Relaxed structures from a DFT study of an O vacancy in a stack of orthorhombic Hf0.5Zr0.5O2 between W(001) electrodes with 6.0 more O per nm²

They can include metastable forms and reference structures, such as a clean host or a free molecule. Learned potentials proposed many of the starting structures, and made any amorphous part.

A periodic cell (Hf30O136W78Zr30), relaxed in HSE06:
274
Lattice="11.3919 0 0 0.3881 11.6729 0 0.3466 0.543 26.3883" pbc="T T T"
W 9.371 4.938 0.028
W 11.215 7.616 0.022
W 8.544 9.396 0.027
W 1.559 10.425 0.022
W 10.032 0.419 0.095
W 3.054 1.521 0.07
W 0.512 3.217 0.091
W 2.347 5.944 0.07
W 6.802 6.792 0.076
W 4.164 8.628 0.122
W 5.277 1.935 1.536
W 7.136 4.531 1.541
W 3.814 10.902 1.524
W 0.857 0.986 1.6
W 9.673 2.702 1.617
W 2.721 3.756 1.575
W 11.497 5.415 1.616
W 4.547 6.462 1.579
W 8.993 7.195 1.598
W 1.97 8.196 1.559
W 6.364 9.091 1.56
W 10.78 9.871 1.574
W 8.214 11.701 1.597
W 10.031 0.504 3.206
W 3.082 1.452 3.182
W 7.476 2.309 3.165
W 0.485 3.211 3.22
W 4.919 4.129 3.161
W 9.304 4.978 3.184
W 2.319 5.937 3.193
W 6.756 6.81 3.17
W 11.146 7.697 3.19
W 4.177 8.645 3.198
W 8.59 9.497 3.179
W 1.607 10.422 3.18
W 6.018 11.328 3.158
W 4.537 6.365 4.639
W 0.857 0.99 4.722
W 5.288 1.883 4.716
W 9.665 2.758 4.74
W 2.704 3.672 4.666
W 7.1 4.542 4.701
W 11.496 5.462 4.725
W 8.933 7.255 4.698
W 1.962 8.179 4.677
W 6.381 9.067 4.685
W 10.79 9.971 4.694
W 3.827 10.882 4.668
W 8.216 11.748 4.758
W 9.998 0.598 6.341
W 3.093 1.393 6.329
W 7.446 2.319 6.34
W 4.886 4.139 6.312
W 9.274 4.997 6.297
W 2.312 5.926 6.288
W 6.698 6.79 6.267
W 11.118 7.729 6.28
W 4.151 8.61 6.309
W 8.641 9.539 6.315
W 1.647 10.42 6.302
W 6.024 11.251 6.317
W 0.493 3.259 6.368
W 4.476 6.406 7.644
W 2.717 3.688 7.67
W 3.831 10.767 7.749
W 0.814 0.964 7.815
W 8.785 7.198 7.81
W 1.746 8 7.819
W 6.46 9.06 7.798
W 10.865 10.086 7.776
W 5.432 1.806 7.906
W 9.709 2.92 7.945
W 7.158 4.633 7.891
W 11.343 5.748 7.955
W 8.191 11.493 8.135
O 6.215 0.704 9.31
O 8.432 3.851 9.342
O 9.901 6.383 9.297
O 11.844 11.413 9.341
O 1.709 1.712 9.509
O 2.782 4.192 9.51
O 7.793 7.823 9.512
O 10.646 9.069 9.476
O 5.54 9.235 9.511
O 8.885 1.015 9.571
O 4.267 6.649 9.551
O 6.371 5.189 9.738
O 3.368 10.598 9.661
O 4.922 2.813 9.847
O 10.69 2.958 9.842
O 1.807 8.164 9.813
O 0.655 5.535 9.931
O 8.271 10.457 9.976
Zr 3.715 8.471 10.43
Zr 8.148 5.889 10.456
Zr 10.202 10.817 10.529
Zr 1.087 3.644 10.585
Zr 4.467 4.827 10.566
Zr 11.355 7.407 10.566
Zr 2.15 11.817 10.768
Zr 8.923 2.473 10.906
Zr 7.048 9.15 10.954
Zr 5.297 1.286 11.071
O 7.125 1.892 11.876
O 8.274 4.334 11.933
O 9.808 6.49 11.883
O 3.696 6.684 11.9
O 5.2 8.777 11.949
O 10.639 9.038 11.937
O 6.258 11.126 11.905
O 0.632 11.189 11.947
O 3.46 0.51 12.031
O 1.275 1.915 12.016
O 2.895 4.118 11.959
O 7.313 7.267 12.085
O 2.8 9.653 12.174
O 9.27 0.352 12.265
O 5.612 5.031 12.38
O 1.093 7.37 12.429
O 0.483 4.642 12.457
O 10.078 2.718 12.596
O 8.168 9.691 12.621
O 4.895 2.474 12.719
Hf 2.152 5.766 13.135
Hf 5.374 6.973 13.139
Hf 4.577 10.404 13.142
Hf 9.987 4.715 13.212
Hf 9.184 8.034 13.21
Hf 0.951 9.34 13.163
Hf 7.87 11.676 13.219
Hf 11.094 1.088 13.28
Hf 2.927 2.421 13.264
Hf 6.638 3.503 13.264
O 7.253 1.729 14.441
O 3.686 6.522 14.442
O 5.163 8.73 14.411
O 6.084 11.219 14.426
O 1.227 1.857 14.536
O 2.756 4.051 14.524
O 8.177 4.228 14.485
O 9.674 6.372 14.471
O 10.607 8.843 14.483
O 0.668 11.032 14.474
O 3.375 10.493 14.826
O 6.128 6.087 14.895
O 7.897 8.107 14.921
O 1.662 8.425 14.922
O 9.944 1.124 15.013
O 3.661 1.404 14.955
O 10.6 3.794 15.041
O 1.004 5.804 14.959
O 8.545 10.81 14.997
O 5.529 3.501 15.073
Zr 5.542 1.456 15.733
Zr 3.511 8.439 15.729
Zr 6.849 9.666 15.715
Zr 8.893 2.691 15.77
Zr 1.065 3.802 15.819
Zr 4.392 5.022 15.787
Zr 7.972 6.115 15.756
Zr 11.358 7.325 15.776
Zr 10.411 10.781 15.807
Zr 2.375 11.99 15.804
O 7.352 1.944 17.012
O 8.256 4.45 17.029
O 9.782 6.635 17.027
O 3.793 6.802 17.026
O 5.314 8.962 16.982
O 10.725 9.117 17.034
O 6.218 11.448 16.979
O 1.358 2.135 17.099
O 2.88 4.316 17.101
O 0.821 11.32 17.058
O 2.856 9.509 17.402
O 3.17 0.416 17.5
O 4.902 2.438 17.513
O 10.062 2.746 17.541
O 0.426 4.823 17.54
O 5.602 5.093 17.501
O 7.34 7.129 17.499
O 1.136 7.412 17.507
O 8.036 9.741 17.463
O 9.793 11.79 17.552
Hf 4.606 10.502 18.249
Hf 11.114 1.19 18.346
Hf 6.629 3.498 18.266
Hf 9.918 4.761 18.312
Hf 5.465 7.071 18.302
Hf 9.053 8.174 18.293
Hf 0.997 9.435 18.291
Hf 7.881 11.749 18.264
Hf 3.028 2.418 18.361
Hf 2.128 5.84 18.369
O 5.15 8.75 19.543
O 6.114 11.214 19.522
O 7.22 1.751 19.558
O 8.15 4.219 19.561
O 9.624 6.427 19.588
O 3.688 6.508 19.607
O 10.581 8.893 19.56
O 0.656 11.059 19.62
O 1.236 1.839 19.674
O 2.668 4.046 19.68
O 3.363 10.497 19.909
O 3.685 1.407 20.047
O 5.414 3.519 19.955
O 10.617 3.811 20.034
O 6.113 6.13 20.043
O 7.863 8.194 20.014
O 1.662 8.415 19.953
O 8.545 10.8 19.998
O 9.93 1.199 20.058
O 0.96 5.846 20.099
Zr 5.559 1.46 20.805
Zr 11.304 7.416 20.841
Zr 3.499 8.492 20.803
Zr 8.88 2.736 20.856
Zr 4.412 4.977 20.9
Zr 7.937 6.209 20.883
Zr 6.839 9.727 20.889
Zr 10.351 10.83 20.851
Zr 2.378 11.958 20.889
Zr 1.003 3.813 20.992
O 8.242 4.542 22.128
O 10.71 9.218 22.134
O 6.232 11.52 22.078
O 7.369 2.024 22.189
O 9.798 6.724 22.169
O 3.752 6.88 22.221
O 5.281 9.058 22.169
O 1.331 2.159 22.345
O 2.878 4.367 22.303
O 2.833 9.678 22.314
O 0.8 11.34 22.26
O 4.93 2.644 22.384
O 3.235 0.488 22.515
O 10.218 2.959 22.478
O 5.696 5.218 22.503
O 1.231 7.662 22.481
O 8.137 9.848 22.498
O 9.755 12.017 22.498
O 0.456 5.063 22.617
O 7.351 7.322 22.585
Hf 2.136 6.08 23.348
Hf 1.067 9.555 23.349
Hf 10.935 1.271 23.363
Hf 3.167 2.421 23.353
Hf 6.605 3.591 23.365
Hf 9.92 4.874 23.372
Hf 5.495 7.142 23.397
Hf 7.852 11.796 23.4
Hf 9.142 8.288 23.459
Hf 4.477 10.546 23.476
O 10.893 8.829 24.649
O 6.17 11.023 24.583
O 8.205 3.927 24.657
O 9.418 6.393 24.688
O 4.789 8.683 24.663
O 2.654 10.314 24.689
O 3.946 1.227 24.838
O 5.134 3.757 24.751
O 3.637 5.963 24.8
O 8.986 10.889 24.823
O 6.954 1.587 24.884
O 9.688 1.813 24.931
O 2.084 3.035 25.017
O 6.308 6.238 25.038
O 1.436 7.17 25.04
O 12.009 11.822 24.994
O 11.015 4.468 25.092
O 7.952 8.552 25.102
W 7.947 2.81 26.28
W 5.252 4.805 26.321
W 6.386 11.985 26.307
